Relaxed structures: SrAuAg

Films of SrAuAg with (110) faces were cut to different thicknesses. Each has the bulk's composition, and bare surfaces. Indices refer to the conventional cell of the ordered crystal (Pnma). The in-plane lattice was held at the bulk's, and all atoms relaxed.

SrAuAg (Pnma), relaxed in PBEsol:
{"group": "Pnma", "cell": {"a": 7.475, "b": 4.688, "c": 8.221}, "sites": [["Ag", "4c", 0.1785, 0.25, 0.4186], ["Au", "4c", 0.2133, 0.75, 0.5957], ["Sr", "4c", 0.0068, 0.25, 0.7974]]}

The (110) surface of SrAuAg (Pnma), 4.0 Å film, relaxed in r2SCAN:
12
Lattice="8.9442 0 0 0 8.3383 0 0 0 16.6857" pbc="T T F"
Ag 2.107 5.262 6.941
Sr 7.145 5.689 7.093
Sr 1.499 1.97 7.228
Au 7.593 0.697 7.29
Au 4.628 3.974 7.7
Ag 4.535 1.108 8.205
Ag 0.526 7.23 8.481
Au 0.434 4.365 8.985
Au 6.413 7.641 9.395
Sr 3.562 6.368 9.458
Sr 6.861 2.649 9.592
Ag 2.954 3.076 9.744

The (110) surface of SrAuAg (Pnma), 4.0 Å film, relaxed in PBEsol:
12
Lattice="8.8224 0 0 0 8.2277 0 0 0 16.6857" pbc="T T F"
Ag 2.139 5.248 6.929
Sr 6.977 5.571 7.05
Sr 1.506 1.965 7.22
Au 7.453 0.768 7.34
Au 4.522 3.868 7.739
Ag 4.532 1.096 8.323
Ag 0.46 7.132 8.363
Au 0.471 4.359 8.947
Au 6.362 7.46 9.346
Sr 3.487 6.262 9.466
Sr 6.838 2.657 9.636
Ag 2.854 2.98 9.757

The (110) surface of SrAuAg (Pnma), 6.0 Å film, relaxed in r2SCAN:
18
Lattice="8.9442 0 0 0 8.3383 0 0 0 18.6702" pbc="T T F"
Au 7.636 0.664 6.68
Ag 2.924 4.987 6.771
Sr 2.042 1.884 7.425
Sr 6.555 5.997 7.475
Ag 5.074 0.724 8.01
Au 0.516 4.765 8.275
Ag 0.33 7.502 8.268
Au 4.644 3.514 8.441
Sr 7.573 2.308 9.212
Sr 3.226 6.477 9.458
Au 6.155 7.683 10.229
Au 1.339 0.596 10.395
Ag 1.525 3.332 10.402
Ag 5.725 4.893 10.66
Sr 4.244 1.828 11.195
Sr 8.757 6.053 11.245
Ag 7.875 0.818 11.9
Au 3.163 4.833 11.991

The (110) surface of SrAuAg (Pnma), 6.0 Å film, relaxed in PBEsol:
18
Lattice="8.8224 0 0 0 8.2277 0 0 0 18.6702" pbc="T T F"
Au 7.489 0.676 6.715
Ag 2.896 4.9 6.787
Sr 1.986 1.828 7.429
Sr 6.44 5.887 7.465
Ag 4.999 0.722 8.041
Au 0.518 4.725 8.257
Ag 0.229 7.429 8.348
Au 4.529 3.452 8.492
Sr 7.483 2.296 9.234
Sr 3.169 6.409 9.437
Au 6.123 7.566 10.178
Ag 1.6 3.315 10.322
Au 1.312 0.611 10.413
Ag 5.653 4.836 10.629
Sr 4.212 1.774 11.205
Sr 8.666 5.942 11.241
Ag 7.756 0.786 11.883
Au 3.163 4.79 11.955

The (110) surface of SrAuAg (Pnma), 7.9 Å film, relaxed in r2SCAN:
24
Lattice="8.9442 0 0 0 8.3383 0 0 0 20.6547" pbc="T T F"
Au 7.729 0.778 6.723
Ag 3.012 5.006 6.745
Sr 2.018 1.874 7.351
Sr 6.561 6.001 7.368
Ag 5.161 0.743 8.001
Au 0.546 4.835 8.157
Au 4.688 3.487 8.35
Ag 0.287 7.576 8.412
Sr 7.696 2.312 9.395
Sr 3.226 6.475 9.523
Ag 1.751 3.455 10.223
Au 6.164 7.615 10.209
Au 1.428 0.724 10.445
Ag 5.841 4.883 10.432
Sr 4.366 1.863 11.132
Sr 8.84 6.026 11.259
Ag 7.305 0.762 12.243
Au 2.905 4.852 12.304
Au 7.047 3.503 12.497
Ag 2.431 7.595 12.654
Sr 1.031 2.337 13.287
Sr 5.574 6.464 13.304
Ag 4.58 3.332 13.909
Au 8.808 7.56 13.932

The (110) surface of SrAuAg (Pnma), 7.9 Å film, relaxed in PBEsol:
24
Lattice="8.8224 0 0 0 8.2277 0 0 0 20.6547" pbc="T T F"
Au 7.605 0.855 6.754
Ag 2.948 4.942 6.803
Sr 1.918 1.8 7.367
Sr 6.38 5.869 7.386
Ag 5.083 0.733 8.019
Au 0.515 4.836 8.181
Au 4.498 3.409 8.453
Ag 0.028 7.519 8.584
Sr 7.568 2.391 9.382
Sr 3.128 6.497 9.499
Ag 1.875 3.419 10.122
Au 6.152 7.475 10.149
Au 1.337 0.752 10.506
Ag 5.614 4.809 10.533
Sr 4.361 1.731 11.156
Sr 8.744 5.837 11.273
Ag 7.461 0.708 12.07
Au 2.991 4.818 12.201
Au 6.974 3.392 12.474
Ag 2.406 7.494 12.636
Sr 1.109 2.358 13.268
Sr 5.571 6.427 13.287
Ag 4.541 3.286 13.852
Au 8.706 7.373 13.901
